Relaxed structures: Fm-3m NaH(100) on I-42d CuGaS2(103)

9 cells of NaH(100) on 2 of CuGaS2(103), with [011] along [3-1-1]; the film is strained by +2.4% and −3.2% in the plane and +0.3% along its normal. The learned potential PET-MAD placed the film on the substrate, for up to three pairs of terminations. DFT then relaxed up to 6 Å on each side of the interface, with the rest of the substrate held and the rest of the film rigid, and the same atoms of each slab alone.

The interface (32 Cu, 32 Ga, 72 H, 72 Na and 64 S atoms), relaxed in r2SCAN+rVV10:
272
Lattice="2.6528 9.5236 0 -10.611 0 0 0 0 56" pbc="T T F"
S -6.769 0.803 6.986
S -1.463 0.803 6.986
S -3.984 6.67 7.805
S 1.322 6.67 7.805
Ga -3.12 8.774 8.001
Ga 2.185 8.774 8.001
S -9.267 3.039 8.712
S -3.961 3.039 8.712
Ga -8.309 5.022 8.907
Ga -3.004 5.022 8.907
Cu -7.781 1.152 8.952
Cu -2.476 1.152 8.952
S -6.655 8.917 9.438
S -1.349 8.917 9.438
Cu -5.209 7.101 9.712
Cu 0.097 7.101 9.712
S -6.535 5.278 10.231
S -1.229 5.278 10.231
Ga -5.304 3.321 10.511
Ga 0.002 3.321 10.511
S -6.664 1.549 10.919
S -1.358 1.549 10.919
Ga -7.932 9.28 11.289
Ga -2.627 9.28 11.289
S -3.982 7.458 11.632
S 1.323 7.458 11.632
Cu -7.978 5.607 11.984
Cu -2.672 5.607 11.984
S -9.297 3.783 12.368
S -3.991 3.783 12.368
Cu -7.958 1.97 12.743
Cu -2.653 1.97 12.743
S -9.285 0.145 13.109
S -3.979 0.145 13.109
Ga -5.306 7.84 13.472
Ga 0 7.84 13.472
S -6.634 6.013 13.836
S -1.329 6.013 13.836
Ga -5.306 4.187 14.2
Ga 0 4.187 14.2
S -6.632 2.358 14.563
S -1.326 2.358 14.563
Cu -5.306 0.533 14.929
Cu 0 0.533 14.929
S -3.977 8.23 15.293
S 1.329 8.23 15.293
Cu -7.958 6.403 15.657
Cu -2.653 6.403 15.657
S -9.285 4.579 16.023
S -3.979 4.579 16.023
Ga -7.958 2.75 16.386
Ga -2.653 2.75 16.386
S -9.287 0.923 16.75
S -3.982 0.923 16.75
Ga -5.306 8.62 17.114
Ga 0 8.62 17.114
S -6.632 6.791 17.477
S -1.326 6.791 17.477
Cu -5.305 4.967 17.843
Cu 0 4.967 17.843
S -6.629 3.14 18.207
S -1.324 3.14 18.207
Cu -5.306 1.313 18.571
Cu 0 1.313 18.571
S -3.979 9.012 18.937
S 1.326 9.012 18.937
Ga -7.958 7.183 19.3
Ga -2.653 7.183 19.3
S -3.982 5.357 19.664
S 1.324 5.357 19.664
Ga -7.958 3.53 20.028
Ga -2.653 3.53 20.028
S -9.285 1.701 20.391
S -3.979 1.701 20.391
Cu -5.306 9.4 20.757
Cu 0 9.4 20.757
S -6.629 7.573 21.121
S -1.324 7.573 21.121
Cu -5.306 5.747 21.486
Cu 0 5.747 21.486
S -6.632 3.922 21.851
S -1.326 3.922 21.851
Ga -5.306 2.093 22.214
Ga 0 2.093 22.214
S -6.634 0.267 22.578
S -1.329 0.267 22.578
Ga -7.958 7.963 22.943
Ga -2.653 7.963 22.943
S -3.979 6.135 23.306
S 1.326 6.135 23.306
Cu -7.958 4.31 23.671
Cu -2.653 4.31 23.671
S -9.282 2.483 24.035
S -3.977 2.483 24.035
Cu -7.958 0.657 24.4
Cu -2.653 0.657 24.4
S -1.33 8.346 24.771
S -6.642 8.356 24.787
Ga -5.308 6.519 25.113
Ga 0.008 6.511 25.107
S -6.664 4.718 25.497
S -1.335 4.708 25.516
Ga -5.328 2.887 25.844
Ga 0.032 2.883 25.891
S -6.661 1.052 26.197
S -1.313 1.052 26.187
Cu -2.718 8.739 26.555
Cu -7.942 8.763 26.652
S 1.361 6.881 26.941
S -4.049 6.92 26.997
Cu -2.541 5.139 27.447
Cu -7.794 5.072 27.478
S -3.999 3.331 27.629
S -9.24 3.267 27.716
Ga -2.659 1.491 27.992
Ga -7.877 1.41 28.127
Ga -0.364 7.174 28.347
S -1.37 9.169 28.344
Ga -5.794 7.161 28.437
S -6.758 9.206 28.567
Cu -5.748 3.556 29.031
Cu -0.381 3.641 29.061
S -1.406 5.589 29.391
S -6.736 5.486 29.458
S -6.641 1.716 29.932
S -1.607 1.94 29.864
Cu -5.101 0.084 30.258
Cu 0.127 0.636 30.29
H -2.018 8.92 31.615
H -10.361 0.822 31.848
Na -2.442 0.269 32.112
Na -0.594 6.404 32.15
Na -8.649 2.251 32.191
Na -1.698 3.534 32.233
Na -7.967 5.441 32.243
H 1.345 7.624 32.213
H 0.534 4.296 32.283
Na -4.811 4.485 32.381
Na -3.89 7.618 32.396
H -3.648 2.359 32.533
H -2.735 5.586 32.481
H -5.885 6.522 32.529
Na -6.925 8.447 32.466
Na -5.743 1.45 32.63
H -6.817 3.477 32.636
H -7.599 0.103 32.661
H -2.389 0.193 34.615
H -1.482 3.334 34.727
Na 0.559 4.396 34.705
H -0.649 6.59 34.7
Na 1.412 7.586 34.712
Na -0.309 1.242 34.829
H -8.906 2.287 34.788
Na -3.567 2.353 34.803
H -8.044 5.523 34.786
Na -2.693 5.504 34.788
Na -5.921 6.514 34.828
H -3.813 7.617 34.822
H -7.157 8.662 34.799
Na -7.707 0.19 34.859
H -5.593 1.223 34.881
Na -6.858 3.431 34.858
H -4.747 4.442 34.86
Na -1.795 8.671 34.903
H -7.702 0.198 37.204
Na -2.397 0.198 37.204
Na -5.639 1.257 37.204
H -0.334 1.257 37.204
Na -8.881 2.315 37.204
H -3.576 2.315 37.204
H -6.818 3.373 37.204
Na -1.512 3.373 37.204
Na -4.755 4.431 37.204
H 0.551 4.431 37.204
Na -7.997 5.489 37.204
H -2.692 5.489 37.204
H -5.934 6.548 37.204
Na -0.628 6.548 37.204
Na -3.87 7.606 37.204
H 1.435 7.606 37.204
Na -7.113 8.664 37.204
H -1.807 8.664 37.204
Na -7.702 0.198 39.591
H -2.397 0.198 39.591
H -5.639 1.257 39.591
Na -0.334 1.257 39.591
H -8.881 2.315 39.591
Na -3.576 2.315 39.591
Na -6.818 3.373 39.591
H -1.512 3.373 39.591
H -4.755 4.431 39.591
Na 0.551 4.431 39.591
H -7.997 5.489 39.591
Na -2.692 5.489 39.591
Na -5.934 6.548 39.591
H -0.628 6.548 39.591
H -3.87 7.606 39.591
Na 1.435 7.606 39.591
H -7.113 8.664 39.591
Na -1.807 8.664 39.591
H -7.702 0.198 41.979
Na -2.397 0.198 41.979
Na -5.639 1.257 41.979
H -0.334 1.257 41.979
Na -8.881 2.315 41.979
H -3.576 2.315 41.979
H -6.818 3.373 41.979
Na -1.512 3.373 41.979
Na -4.755 4.431 41.979
H 0.551 4.431 41.979
Na -7.997 5.489 41.979
H -2.692 5.489 41.979
H -5.934 6.548 41.979
Na -0.628 6.548 41.979
Na -3.87 7.606 41.979
H 1.435 7.606 41.979
Na -7.113 8.664 41.979
H -1.807 8.664 41.979
Na -7.702 0.198 44.366
H -2.397 0.198 44.366
H -5.639 1.257 44.366
Na -0.334 1.257 44.366
H -8.881 2.315 44.366
Na -3.576 2.315 44.366
Na -6.818 3.373 44.366
H -1.512 3.373 44.366
H -4.755 4.431 44.366
Na 0.551 4.431 44.366
H -7.997 5.489 44.366
Na -2.692 5.489 44.366
Na -5.934 6.548 44.366
H -0.628 6.548 44.366
H -3.87 7.606 44.366
Na 1.435 7.606 44.366
H -7.113 8.664 44.366
Na -1.807 8.664 44.366
H -7.696 0.209 46.737
Na -2.389 0.204 46.744
Na -5.631 1.262 46.744
H -0.327 1.267 46.737
Na -8.873 2.32 46.744
H -3.57 2.325 46.737
H -6.812 3.383 46.737
Na -1.505 3.379 46.744
Na -4.747 4.437 46.744
H 0.557 4.442 46.737
Na -7.989 5.495 46.744
H -2.685 5.5 46.737
H -5.927 6.558 46.737
Na -0.62 6.553 46.744
Na -3.862 7.611 46.744
H 1.441 7.616 46.737
Na -7.105 8.669 46.744
H -1.801 8.674 46.737
Na -7.701 0.198 49.119
H -2.398 0.202 49.134
H -5.64 1.26 49.134
Na -0.332 1.256 49.119
H -8.883 2.319 49.134
Na -3.574 2.314 49.119
Na -6.817 3.372 49.119
H -1.514 3.377 49.134
H -4.756 4.435 49.134
Na 0.552 4.43 49.119
H -7.998 5.493 49.134
Na -2.69 5.489 49.119
Na -5.932 6.547 49.119
H -0.63 6.551 49.134
H -3.872 7.61 49.134
Na 1.436 7.605 49.119
H -7.114 8.668 49.134
Na -1.806 8.663 49.119

The strained slab of Fm-3m NaH(100) alone (72 H and 72 Na atoms), relaxed in r2SCAN+rVV10:
144
Lattice="2.6528 9.5236 0 -10.611 0 0 0 0 30.24" pbc="T T F"
H -7.728 0.191 6.784
Na -2.414 0.189 6.799
Na -5.659 1.253 6.795
H -0.357 1.255 6.77
Na -8.909 2.299 6.798
H -3.598 2.313 6.789
H -6.841 3.365 6.781
Na -1.53 3.363 6.802
Na -4.769 4.42 6.793
H 0.528 4.427 6.792
Na -8.016 5.475 6.8
H -2.71 5.487 6.786
H -5.955 6.54 6.782
Na -0.645 6.537 6.805
Na -3.882 7.6 6.79
H 1.412 7.603 6.784
Na -7.127 8.64 6.798
H -1.827 8.663 6.786
Na -7.722 0.185 9.176
H -2.421 0.192 9.178
Na -0.358 1.244 9.17
H -5.663 1.252 9.177
H -8.906 2.309 9.179
Na -3.595 2.298 9.173
Na -6.837 3.357 9.173
H -1.536 3.368 9.182
H -4.779 4.426 9.178
Na 0.531 4.417 9.179
H -8.02 5.485 9.18
Na -2.712 5.476 9.176
Na -5.952 6.532 9.176
H -0.652 6.546 9.181
H -3.893 7.601 9.178
Na 1.413 7.595 9.178
Na -1.825 8.648 9.171
H -7.138 8.659 9.178
H -7.724 0.187 11.54
Na -2.418 0.187 11.54
Na -5.661 1.245 11.54
H -0.355 1.245 11.54
Na -8.903 2.303 11.54
H -3.597 2.303 11.54
H -6.84 3.362 11.54
Na -1.534 3.362 11.54
Na -4.776 4.42 11.54
H 0.529 4.42 11.54
Na -8.019 5.478 11.54
H -2.713 5.478 11.54
H -5.955 6.536 11.54
Na -0.65 6.536 11.54
Na -3.892 7.594 11.54
H 1.414 7.594 11.54
Na -7.134 8.652 11.54
H -1.829 8.652 11.54
Na -7.724 0.187 13.928
H -2.418 0.187 13.928
H -5.661 1.245 13.928
Na -0.355 1.245 13.928
H -8.903 2.303 13.928
Na -3.597 2.303 13.928
Na -6.84 3.362 13.928
H -1.534 3.362 13.928
H -4.776 4.42 13.928
Na 0.529 4.42 13.928
H -8.019 5.478 13.928
Na -2.713 5.478 13.928
Na -5.955 6.536 13.928
H -0.65 6.536 13.928
H -3.892 7.594 13.928
Na 1.414 7.594 13.928
H -7.134 8.652 13.928
Na -1.829 8.652 13.928
H -7.724 0.187 16.315
Na -2.418 0.187 16.315
Na -5.661 1.245 16.315
H -0.355 1.245 16.315
Na -8.903 2.303 16.315
H -3.597 2.303 16.315
H -6.84 3.362 16.315
Na -1.534 3.362 16.315
Na -4.776 4.42 16.315
H 0.529 4.42 16.315
Na -8.019 5.478 16.315
H -2.713 5.478 16.315
H -5.955 6.536 16.315
Na -0.65 6.536 16.315
Na -3.892 7.594 16.315
H 1.414 7.594 16.315
Na -7.134 8.652 16.315
H -1.829 8.652 16.315
Na -7.724 0.187 18.703
H -2.418 0.187 18.703
H -5.661 1.245 18.703
Na -0.355 1.245 18.703
H -8.903 2.303 18.703
Na -3.597 2.303 18.703
Na -6.84 3.362 18.703
H -1.534 3.362 18.703
H -4.776 4.42 18.703
Na 0.529 4.42 18.703
H -8.019 5.478 18.703
Na -2.713 5.478 18.703
Na -5.955 6.536 18.703
H -0.65 6.536 18.703
H -3.892 7.594 18.703
Na 1.414 7.594 18.703
H -7.134 8.652 18.703
Na -1.829 8.652 18.703
H -7.718 0.197 21.073
Na -2.41 0.192 21.08
Na -5.652 1.251 21.08
H -0.349 1.256 21.073
Na -8.895 2.309 21.08
H -3.591 2.314 21.073
H -6.833 3.372 21.073
Na -1.526 3.367 21.08
Na -4.768 4.425 21.08
H 0.535 4.43 21.073
Na -8.011 5.483 21.08
H -2.707 5.488 21.073
H -5.949 6.546 21.073
Na -0.642 6.542 21.08
Na -3.884 7.6 21.08
H 1.42 7.605 21.073
Na -7.126 8.658 21.08
H -1.823 8.663 21.073
Na -7.722 0.186 23.455
H -2.42 0.191 23.47
H -5.662 1.249 23.47
Na -0.354 1.244 23.455
H -8.904 2.307 23.47
Na -3.596 2.302 23.455
Na -6.838 3.361 23.455
H -1.535 3.365 23.47
H -4.778 4.424 23.47
Na 0.531 4.419 23.455
H -8.02 5.482 23.47
Na -2.712 5.477 23.455
Na -5.954 6.535 23.455
H -0.651 6.54 23.47
H -3.893 7.598 23.47
Na 1.415 7.593 23.455
H -7.136 8.656 23.47
Na -1.827 8.652 23.455

The interface (32 Cu, 32 Ga, 72 H, 72 Na and 64 S atoms), relaxed in r2SCAN+rVV10:
272
Lattice="2.6528 9.5236 0 -10.611 0 0 0 0 56" pbc="T T F"
S -6.935 8.848 6.976
S -1.63 8.848 6.976
Cu -8.079 0.661 7.603
Cu -2.773 0.661 7.603
S -6.723 5.256 7.594
S -1.418 5.256 7.594
Cu -5.733 7.234 7.996
Cu -0.427 7.234 7.996
Ga -5.716 3.707 8.68
Ga -0.41 3.707 8.68
S -6.577 1.616 8.762
S -1.271 1.616 8.762
Ga -7.889 9.225 8.952
Ga -2.584 9.225 8.952
S -3.973 7.414 9.384
S 1.332 7.414 9.384
Cu -7.764 5.596 9.589
Cu -2.459 5.596 9.589
S -9.286 3.845 10.12
S -3.98 3.845 10.12
Cu -8.031 1.969 10.521
Cu -2.725 1.969 10.521
S -9.305 0.111 10.869
S -4 0.111 10.869
Ga -5.286 7.828 11.206
Ga 0.02 7.828 11.206
S -6.65 6.007 11.569
S -1.345 6.007 11.569
Ga -5.303 4.203 11.973
Ga 0.003 4.203 11.973
S -6.632 2.358 12.316
S -1.326 2.358 12.316
Cu -5.306 0.533 12.682
Cu 0 0.533 12.682
S -3.977 8.23 13.046
S 1.329 8.23 13.046
Cu -7.958 6.403 13.41
Cu -2.653 6.403 13.41
S -9.285 4.579 13.776
S -3.979 4.579 13.776
Ga -7.958 2.75 14.139
Ga -2.653 2.75 14.139
S -9.287 0.923 14.503
S -3.982 0.923 14.503
Ga -5.306 8.62 14.867
Ga 0 8.62 14.867
S -6.632 6.791 15.23
S -1.326 6.791 15.23
Cu -5.305 4.967 15.596
Cu 0 4.967 15.596
S -6.629 3.14 15.96
S -1.324 3.14 15.96
Cu -5.306 1.313 16.325
Cu 0 1.313 16.325
S -3.979 9.012 16.69
S 1.326 9.012 16.69
Ga -7.958 7.183 17.053
Ga -2.653 7.183 17.053
S -3.982 5.357 17.417
S 1.324 5.357 17.417
Ga -7.958 3.53 17.782
Ga -2.653 3.53 17.782
S -9.285 1.701 18.145
S -3.979 1.701 18.145
Cu -5.306 9.4 18.51
Cu 0 9.4 18.51
S -6.629 7.573 18.875
S -1.324 7.573 18.875
Cu -5.306 5.747 19.239
Cu 0 5.747 19.239
S -6.632 3.922 19.604
S -1.326 3.922 19.604
Ga -5.306 2.093 19.967
Ga 0 2.093 19.967
S -6.634 0.267 20.332
S -1.329 0.267 20.332
Ga -7.958 7.963 20.696
Ga -2.653 7.963 20.696
S -3.979 6.135 21.059
S 1.326 6.135 21.059
Cu -7.958 4.31 21.424
Cu -2.653 4.31 21.424
S -9.282 2.483 21.789
S -3.977 2.483 21.789
Cu -7.958 0.657 22.153
Cu -2.653 0.657 22.153
S -6.632 8.356 22.519
S -1.326 8.356 22.519
Ga -5.306 6.527 22.882
Ga 0 6.527 22.882
S -6.634 4.7 23.246
S -1.329 4.7 23.246
Ga -5.306 2.873 23.61
Ga 0 2.873 23.61
S -6.632 1.045 23.973
S -1.326 1.045 23.973
Cu -7.977 8.726 24.323
Cu -2.68 8.73 24.312
S -3.998 6.919 24.72
S 1.318 6.905 24.715
Cu -7.957 5.079 25.09
Cu -2.652 5.105 25.092
S -3.974 3.261 25.433
S -9.297 3.25 25.451
Ga -7.942 1.432 25.822
Ga -2.648 1.423 25.77
S -1.359 9.136 26.116
S -6.676 9.158 26.135
Ga -5.343 7.386 26.545
Ga 0.003 7.384 26.554
S -6.539 5.419 26.855
S -1.243 5.426 26.859
Cu -5.216 3.59 27.364
Cu 0.057 3.601 27.365
S -6.615 1.788 27.611
S -1.353 1.797 27.608
Cu -2.666 9.424 27.997
Cu -7.942 9.501 28.028
Ga -3.031 5.659 28.147
Ga -8.294 5.685 28.209
S -4.04 7.615 28.399
S 1.316 7.658 28.376
Ga -3.148 1.898 28.98
S -9.271 4.003 29.213
S -3.987 3.993 29.28
Ga -7.972 2.031 29.495
S -9.378 0.402 29.841
S -4.099 0.221 29.864
H -6.994 2.437 30.68
Na -6.146 0.65 32.129
H -6.729 6.006 32.121
Na -5.325 4.109 32.239
Na -8.933 5.282 32.206
Na -7.815 8.376 32.184
Na -9.839 1.793 32.32
H -0.174 3.989 32.395
H -3.387 5.154 32.425
Na -1.399 6.19 32.417
Na -4.623 7.247 32.36
H 0.69 7.244 32.379
Na -0.446 9.284 32.416
H -1.204 0.896 32.507
H -4.418 2.082 32.533
Na -2.292 2.991 32.498
H -2.529 8.187 32.481
H -5.633 9.385 32.612
H -9.609 1.952 34.733
H -5.579 4.061 34.71
H -8.72 5.048 34.677
Na -6.708 6.155 34.734
H -7.853 8.255 34.746
H -6.39 0.902 34.842
Na -1.098 0.85 34.816
Na -4.356 1.927 34.802
H -2.273 3 34.825
Na -0.192 4.038 34.781
Na -3.453 5.111 34.802
H -1.354 6.14 34.794
H -4.64 7.176 34.782
Na 0.693 7.229 34.776
Na -2.576 8.277 34.807
Na -5.77 9.327 34.801
H -0.506 9.322 34.809
Na -7.558 2.95 34.922
Na -6.394 0.863 37.196
H -1.089 0.863 37.196
Na -9.636 1.921 37.196
H -4.331 1.921 37.196
H -7.573 2.979 37.196
Na -2.268 2.979 37.196
Na -5.51 4.037 37.196
H -0.204 4.037 37.196
Na -8.752 5.096 37.196
H -3.447 5.096 37.196
H -6.689 6.154 37.196
Na -1.383 6.154 37.196
Na -4.626 7.212 37.196
H 0.68 7.212 37.196
Na -7.868 8.27 37.196
H -2.563 8.27 37.196
H -5.805 9.328 37.196
Na -0.499 9.328 37.196
H -6.394 0.863 39.583
Na -1.089 0.863 39.583
H -9.636 1.921 39.583
Na -4.331 1.921 39.583
Na -7.573 2.979 39.583
H -2.268 2.979 39.583
H -5.51 4.037 39.583
Na -0.204 4.037 39.583
H -8.752 5.096 39.583
Na -3.447 5.096 39.583
Na -6.689 6.154 39.583
H -1.383 6.154 39.583
H -4.626 7.212 39.583
Na 0.68 7.212 39.583
H -7.868 8.27 39.583
Na -2.563 8.27 39.583
Na -5.805 9.328 39.583
H -0.499 9.328 39.583
Na -6.394 0.863 41.971
H -1.089 0.863 41.971
Na -9.636 1.921 41.971
H -4.331 1.921 41.971
H -7.573 2.979 41.971
Na -2.268 2.979 41.971
Na -5.51 4.037 41.971
H -0.204 4.037 41.971
Na -8.752 5.096 41.971
H -3.447 5.096 41.971
H -6.689 6.154 41.971
Na -1.383 6.154 41.971
Na -4.626 7.212 41.971
H 0.68 7.212 41.971
Na -7.868 8.27 41.971
H -2.563 8.27 41.971
H -5.805 9.328 41.971
Na -0.499 9.328 41.971
H -6.394 0.863 44.358
Na -1.089 0.863 44.358
H -9.636 1.921 44.358
Na -4.331 1.921 44.358
Na -7.573 2.979 44.358
H -2.268 2.979 44.358
H -5.51 4.037 44.358
Na -0.204 4.037 44.358
H -8.752 5.096 44.358
Na -3.447 5.096 44.358
Na -6.689 6.154 44.358
H -1.383 6.154 44.358
H -4.626 7.212 44.358
Na 0.68 7.212 44.358
H -7.868 8.27 44.358
Na -2.563 8.27 44.358
Na -5.805 9.328 44.358
H -0.499 9.328 44.358
Na -6.386 0.868 46.735
H -1.083 0.873 46.728
Na -9.629 1.927 46.735
H -4.325 1.931 46.728
H -7.567 2.99 46.728
Na -2.26 2.985 46.735
Na -5.502 4.043 46.735
H -0.198 4.048 46.728
Na -8.744 5.101 46.735
H -3.441 5.106 46.728
H -6.683 6.164 46.728
Na -1.375 6.159 46.735
Na -4.618 7.217 46.735
H 0.686 7.222 46.728
Na -7.86 8.276 46.735
H -2.556 8.28 46.728
H -5.798 9.339 46.728
Na -0.491 9.334 46.735
H -6.395 0.867 49.126
Na -1.087 0.862 49.111
H -9.638 1.925 49.126
Na -4.33 1.92 49.111
Na -7.572 2.978 49.111
H -2.269 2.983 49.126
H -5.511 4.041 49.126
Na -0.203 4.037 49.111
H -8.754 5.099 49.126
Na -3.445 5.095 49.111
Na -6.688 6.153 49.111
H -1.385 6.158 49.126
H -4.627 7.216 49.126
Na 0.681 7.211 49.111
H -7.869 8.274 49.126
Na -2.561 8.269 49.111
Na -5.803 9.327 49.111
H -0.5 9.332 49.126
